Relaxed structures: P63/mmc MoSe2(0001) on Pnma LaYO3(100)

10 cells of MoSe2(0001) on 2 of LaYO3(100), with [1-100] along [001]; the film is strained by +2.6% and +2.4% in the plane and −1.0% along its normal. The learned potential PET-MAD placed the film on the substrate, for up to three pairs of terminations. DFT then relaxed up to 6 Å on each side of the interface, with the rest of the substrate held and the rest of the film rigid, and the same atoms of each slab alone.

The interface (24 La, 40 Mo, 72 O, 80 Se and 24 Y atoms), relaxed in r2SCAN+rVV10:
240
Lattice="5.8676 0 0 0 16.9742 0 0 0 56" pbc="T T F"
O 5.118 0.135 6.946
O 5.119 4.106 6.949
O 5.118 8.622 6.946
O 5.119 12.593 6.949
O 2.282 2.12 7.414
O 2.282 10.607 7.414
La 5.817 6.365 7.597
La 5.817 14.852 7.597
Y 3.102 0.098 7.807
Y 3.101 4.144 7.809
Y 3.102 8.585 7.807
Y 3.101 12.631 7.809
La 0.062 2.122 7.901
La 0.062 10.609 7.901
O 3.574 6.364 8.018
O 3.574 14.851 8.018
O 1.266 4.877 8.971
O 1.265 7.856 8.967
O 1.266 13.364 8.971
O 1.265 16.343 8.967
O 4.008 0.545 9.68
O 4.009 3.692 9.679
O 4.008 9.032 9.68
O 4.009 12.179 9.679
O 0.772 2.121 10.358
La 2.799 6.365 10.443
O 0.772 10.609 10.358
La 2.799 14.852 10.443
Y 0.029 0.01 10.762
Y 0.031 4.232 10.762
Y 0.029 8.497 10.762
Y 0.031 12.719 10.762
La 3.021 2.121 11.123
O 5.147 6.366 11.063
La 3.021 10.608 11.123
O 5.147 14.853 11.063
O 1.808 4.83 11.966
O 1.808 7.901 11.966
O 1.808 13.317 11.966
O 1.808 16.388 11.966
O 4.741 0.587 12.647
O 4.741 3.657 12.647
O 4.741 9.074 12.647
O 4.741 12.144 12.647
O 2.17 2.122 13.461
La 0.093 6.365 13.523
O 2.17 10.609 13.461
La 0.093 14.852 13.523
Y 2.934 0 13.825
Y 2.934 4.244 13.825
Y 2.934 8.487 13.825
Y 2.934 12.731 13.825
La 5.774 2.122 14.127
La 5.774 10.609 14.127
O 3.697 6.365 14.189
O 3.697 14.852 14.189
O 1.126 4.83 15.003
O 1.126 7.901 15.003
O 1.126 13.317 15.003
O 1.126 16.388 15.003
O 4.06 0.587 15.684
O 4.06 3.657 15.684
O 4.06 9.074 15.684
O 4.06 12.144 15.684
O 0.764 2.122 16.498
O 0.764 10.609 16.498
La 2.841 6.365 16.56
La 2.841 14.852 16.56
Y 0 0 16.862
Y 0 4.244 16.862
Y 0 8.487 16.862
Y 0 12.731 16.862
La 3.027 2.122 17.164
O 5.104 6.365 17.226
La 3.027 10.609 17.164
O 5.104 14.852 17.226
O 1.808 4.83 18.041
O 1.808 7.901 18.041
O 1.808 13.317 18.041
O 1.808 16.388 18.041
O 4.741 0.587 18.721
O 4.741 3.657 18.721
O 4.741 9.074 18.721
O 4.741 12.144 18.721
O 2.203 2.121 19.62
La 0.088 6.366 19.574
La 0.088 14.851 19.574
O 2.218 10.608 19.663
Y 2.957 0.002 19.92
Y 2.956 4.241 19.921
Y 2.963 8.476 19.914
Y 2.962 12.741 19.915
La 5.744 2.123 20.246
La 5.743 10.61 20.249
O 3.695 6.358 20.297
O 3.695 14.858 20.298
O 1.071 4.771 21.02
O 1.089 7.948 21.027
O 1.083 13.262 21.022
O 1.076 16.44 21.024
O 4.176 0.617 21.74
O 4.175 3.623 21.739
O 4.214 9.097 21.706
O 4.215 12.117 21.705
O 0.647 2.122 22.674
La 2.986 6.359 22.719
O 0.624 10.609 22.723
La 2.988 14.864 22.72
Y 0.14 4.332 22.898
Y 0.157 8.394 22.908
Y 0.158 12.823 22.907
Y 0.142 16.886 22.898
La 2.89 2.122 23.149
La 2.903 10.609 23.052
O 5.217 6.365 23.263
O 5.22 14.853 23.263
O 2.151 4.416 23.734
O 2.201 8.308 23.699
O 2.203 12.91 23.693
O 2.154 16.805 23.736
Se 3.741 0.446 26.279
Se 0.781 2.149 26.286
Se 3.743 3.851 26.278
Se 0.764 5.558 26.291
Se 3.694 7.243 26.287
Se 0.725 8.941 26.299
Se 3.686 10.637 26.305
Se 0.723 12.332 26.299
Se 3.69 14.029 26.286
Se 0.761 15.713 26.292
Mo 5.681 0.449 27.927
Mo 2.751 2.149 27.902
Mo 5.682 3.85 27.927
Mo 2.726 5.542 27.905
Mo 5.64 7.238 27.935
Mo 2.695 8.925 27.911
Mo 5.635 10.636 27.944
Mo 2.693 12.347 27.911
Mo 5.637 14.034 27.935
Mo 2.723 15.73 27.905
Se 3.712 0.452 29.537
Se 0.799 2.149 29.545
Se 3.714 3.846 29.537
Se 3.68 7.236 29.55
Se 3.664 10.636 29.543
Se 0.779 5.545 29.554
Se 0.752 8.934 29.561
Se 0.75 12.338 29.561
Se 3.677 14.036 29.55
Se 0.776 15.727 29.555
Se 5.661 0.452 32.771
Se 2.727 2.149 32.771
Se 5.661 3.846 32.771
Se 2.727 5.544 32.771
Se 5.661 7.241 32.771
Se 2.727 8.939 32.771
Se 5.661 10.636 32.771
Se 2.727 12.334 32.771
Se 5.661 14.031 32.771
Se 2.727 15.728 32.771
Mo 3.704 0.452 34.406
Mo 0.77 2.149 34.406
Mo 3.704 3.846 34.406
Mo 0.77 5.544 34.406
Mo 3.704 7.241 34.406
Mo 0.77 8.939 34.406
Mo 3.704 10.636 34.406
Mo 0.77 12.334 34.406
Mo 3.704 14.031 34.406
Mo 0.77 15.728 34.406
Se 5.66 0.452 36.041
Se 2.726 2.149 36.041
Se 5.66 3.846 36.041
Se 2.726 5.544 36.041
Se 5.66 7.241 36.041
Se 2.726 8.939 36.041
Se 5.66 10.636 36.041
Se 2.726 12.334 36.041
Se 5.66 14.031 36.041
Se 2.726 15.728 36.041
Se 3.704 0.45 39.267
Se 0.77 2.148 39.267
Se 3.704 3.845 39.267
Se 0.77 5.543 39.267
Se 3.704 7.24 39.267
Se 0.77 8.938 39.267
Se 3.704 10.635 39.267
Se 0.77 12.332 39.267
Se 3.704 14.03 39.267
Se 0.77 15.727 39.267
Mo 5.661 0.45 40.9
Mo 2.727 2.147 40.9
Mo 5.661 3.845 40.9
Mo 2.727 5.542 40.9
Mo 5.661 7.24 40.9
Mo 2.727 8.937 40.9
Mo 5.661 10.635 40.9
Mo 2.727 12.332 40.9
Mo 5.661 14.029 40.9
Mo 2.727 15.727 40.9
Se 3.704 0.449 42.535
Se 0.771 2.146 42.535
Se 3.704 3.844 42.535
Se 0.771 5.541 42.535
Se 3.704 7.239 42.535
Se 0.771 8.936 42.535
Se 3.704 10.633 42.535
Se 0.771 12.331 42.535
Se 3.704 14.028 42.535
Se 0.771 15.726 42.535
Se 5.668 0.452 45.777
Se 2.734 2.149 45.777
Se 5.668 3.847 45.777
Se 2.734 5.544 45.777
Se 5.668 7.242 45.777
Se 2.734 8.939 45.777
Se 5.668 10.636 45.777
Se 2.734 12.334 45.777
Se 5.668 14.031 45.777
Se 2.734 15.729 45.777
Mo 3.711 0.453 47.401
Mo 0.777 2.151 47.401
Mo 3.711 3.848 47.401
Mo 0.777 5.545 47.401
Mo 3.711 7.243 47.401
Mo 0.777 8.94 47.401
Mo 3.711 10.638 47.401
Mo 0.777 12.335 47.401
Mo 3.711 14.033 47.401
Mo 0.777 15.73 47.401
Se 5.669 0.453 49.03
Se 2.735 2.151 49.03
Se 5.669 3.848 49.03
Se 2.735 5.546 49.03
Se 5.669 7.243 49.03
Se 2.735 8.941 49.03
Se 5.669 10.638 49.03
Se 2.735 12.335 49.03
Se 5.669 14.033 49.03
Se 2.735 15.73 49.03

The strained slab of P63/mmc MoSe2(0001) alone (40 Mo and 80 Se atoms), relaxed in r2SCAN+rVV10:
120
Lattice="5.8676 0 0 0 16.9742 0 0 0 35.84" pbc="T T F"
Se 3.702 0.442 6.551
Se 0.769 2.139 6.551
Se 3.702 3.837 6.551
Se 0.769 5.534 6.551
Se 3.702 7.231 6.551
Se 0.769 8.929 6.551
Se 3.702 10.626 6.551
Se 0.769 12.324 6.551
Se 3.702 14.021 6.551
Se 0.769 15.719 6.551
Mo 5.659 0.442 8.179
Mo 2.725 2.139 8.179
Mo 5.659 3.837 8.179
Mo 2.725 5.534 8.179
Mo 5.659 7.231 8.179
Mo 2.725 8.929 8.179
Mo 5.659 10.626 8.179
Mo 2.725 12.324 8.179
Mo 5.659 14.021 8.179
Mo 2.725 15.718 8.179
Se 3.703 0.442 9.81
Se 0.769 2.139 9.81
Se 3.703 3.836 9.81
Se 0.769 5.534 9.81
Se 3.703 7.231 9.81
Se 0.769 8.929 9.81
Se 3.703 10.626 9.81
Se 0.769 12.323 9.81
Se 3.703 14.021 9.81
Se 0.769 15.718 9.81
Se 5.663 0.439 13.035
Se 2.729 2.136 13.035
Se 5.663 3.834 13.035
Se 2.729 5.531 13.035
Se 5.663 7.229 13.035
Se 2.729 8.926 13.035
Se 5.663 10.624 13.035
Se 2.729 12.321 13.035
Se 5.663 14.018 13.035
Se 2.729 15.716 13.035
Mo 3.706 0.439 14.669
Mo 0.772 2.136 14.669
Mo 3.706 3.834 14.669
Mo 0.772 5.531 14.669
Mo 3.706 7.229 14.669
Mo 0.772 8.926 14.669
Mo 3.706 10.624 14.669
Mo 0.772 12.321 14.669
Mo 3.706 14.018 14.669
Mo 0.772 15.716 14.669
Se 5.662 0.439 16.304
Se 2.728 2.137 16.304
Se 5.662 3.834 16.304
Se 2.728 5.531 16.304
Se 5.662 7.229 16.304
Se 2.728 8.926 16.304
Se 5.662 10.624 16.304
Se 2.728 12.321 16.304
Se 5.662 14.018 16.304
Se 2.728 15.716 16.304
Se 3.706 0.438 19.53
Se 0.772 2.135 19.53
Se 3.706 3.833 19.53
Se 0.772 5.53 19.53
Se 3.706 7.228 19.53
Se 0.772 8.925 19.53
Se 3.706 10.623 19.53
Se 0.772 12.32 19.53
Se 3.706 14.017 19.53
Se 0.772 15.715 19.53
Mo 5.663 0.438 21.164
Mo 2.729 2.135 21.164
Mo 5.663 3.832 21.164
Mo 2.729 5.53 21.164
Mo 5.663 7.227 21.164
Mo 2.729 8.925 21.164
Mo 5.663 10.622 21.164
Mo 2.729 12.319 21.164
Mo 5.663 14.017 21.164
Mo 2.729 15.714 21.164
Se 3.706 0.436 22.798
Se 0.773 2.134 22.798
Se 3.706 3.831 22.798
Se 0.773 5.529 22.798
Se 3.706 7.226 22.798
Se 0.773 8.924 22.798
Se 3.706 10.621 22.798
Se 0.773 12.318 22.798
Se 3.706 14.016 22.798
Se 0.773 15.713 22.798
Se 5.67 0.439 26.041
Se 2.736 2.137 26.041
Se 5.67 3.834 26.041
Se 2.736 5.532 26.041
Se 5.67 7.229 26.041
Se 2.736 8.926 26.041
Se 5.67 10.624 26.041
Se 2.736 12.321 26.041
Se 5.67 14.019 26.041
Se 2.736 15.716 26.041
Mo 3.713 0.441 27.664
Mo 0.779 2.138 27.664
Mo 3.713 3.836 27.664
Mo 0.779 5.533 27.664
Mo 3.713 7.23 27.664
Mo 0.779 8.928 27.664
Mo 3.713 10.625 27.664
Mo 0.779 12.323 27.664
Mo 3.713 14.02 27.664
Mo 0.779 15.717 27.664
Se 5.671 0.441 29.294
Se 2.737 2.138 29.294
Se 5.671 3.836 29.294
Se 2.737 5.533 29.294
Se 5.671 7.231 29.294
Se 2.737 8.928 29.294
Se 5.671 10.625 29.294
Se 2.737 12.323 29.294
Se 5.671 14.02 29.294
Se 2.737 15.718 29.294
